Relaxed structures: Sr2OPo

One point defect at a time was put into Sr2OPo: O vacancy; Sr vacancy (10-fold site). The perfect cell has 32 atoms. In each cell the atoms and the lattice relaxed.

A neutral O vacancy in Sr2OPo (P4/nmm), 32-atom cell, spin-polarized, relaxed in r2SCAN:
{"group": "I4mm", "cell": {"a": 9.724, "c": 19.311}, "sites": [["O", "2a", 0, 0, 0.5412], ["O", "4b", 0, 0.5, 0.0394], ["O", "8c", 0.2478, 0.2478, 0.4595], ["Po", "2a", 0, 0, 0.3479], ["Po", "2a", 0, 0, 0.8514], ["Po", "4b", 0, 0.5, 0.3454], ["Po", "8c", 0.2492, 0.2492, 0.1539], ["Sr", "2a", 0, 0, 0.1708], ["Sr", "2a", 0, 0, 0.6643], ["Sr", "4b", 0, 0.5, 0.1625], ["Sr", "8c", 0.2495, 0.2495, 0.3369], ["Sr", "8d", 0, 0.2473, 0.501], ["Sr", "8d", 0, 0.2596, 0.9961]]}

A neutral O vacancy in Sr2OPo (P4/nmm), 32-atom cell, spin-polarized, relaxed in PBEsol:
{"group": "I4mm", "cell": {"a": 9.625, "c": 19.021}, "sites": [["O", "2a", 0, 0, 0.5416], ["O", "4b", 0, 0.5, 0.0394], ["O", "8c", 0.2485, 0.2485, 0.4594], ["Po", "2a", 0, 0, 0.3491], ["Po", "2a", 0, 0, 0.853], ["Po", "4b", 0, 0.5, 0.346], ["Po", "8c", 0.2482, 0.2482, 0.1525], ["Sr", "2a", 0, 0, 0.1726], ["Sr", "2a", 0, 0, 0.6648], ["Sr", "4b", 0, 0.5, 0.1633], ["Sr", "8c", 0.25, 0.25, 0.8362], ["Sr", "8d", 0, 0.2474, 0.5006], ["Sr", "8d", 0, 0.2597, 0.9966]]}

A neutral Sr vacancy (10-fold site) in Sr2OPo (P4/nmm), 32-atom cell, relaxed in r2SCAN:
{"group": "I4mm", "cell": {"a": 9.741, "c": 19.049}, "sites": [["O", "2a", 0, 0, 0.5411], ["O", "2a", 0, 0, 0.9786], ["O", "4b", 0, 0.5, 0.0413], ["O", "8c", 0.2484, 0.2484, 0.9608], ["Po", "2a", 0, 0, 0.3522], ["Po", "2a", 0, 0, 0.8648], ["Po", "4b", 0, 0.5, 0.3485], ["Po", "8c", 0.2483, 0.2483, 0.6544], ["Sr", "2a", 0, 0, 0.6607], ["Sr", "4b", 0, 0.5, 0.1656], ["Sr", "8c", 0.2405, 0.2405, 0.337], ["Sr", "8d", 0, 0.2473, 0.5032], ["Sr", "8d", 0, 0.2598, 0.0018]]}

A neutral Sr vacancy (10-fold site) in Sr2OPo (P4/nmm), 32-atom cell, relaxed in PBEsol (doubtful: a reported test of magnetic order or of stability may not show what is said of it):
{"group": "I4mm", "cell": {"a": 9.648, "c": 18.791}, "sites": [["O", "2a", 0, 0, 0.5412], ["O", "2a", 0, 0, 0.9802], ["O", "4b", 0, 0.5, 0.0415], ["O", "8c", 0.2484, 0.2484, 0.9607], ["Po", "2a", 0, 0, 0.3521], ["Po", "2a", 0, 0, 0.8643], ["Po", "4b", 0, 0.5, 0.3493], ["Po", "8c", 0.2483, 0.2483, 0.6538], ["Sr", "2a", 0, 0, 0.6615], ["Sr", "4b", 0, 0.5, 0.1661], ["Sr", "8c", 0.2411, 0.2411, 0.3366], ["Sr", "8d", 0, 0.2475, 0.5032], ["Sr", "8d", 0, 0.2594, 0.0017]]}
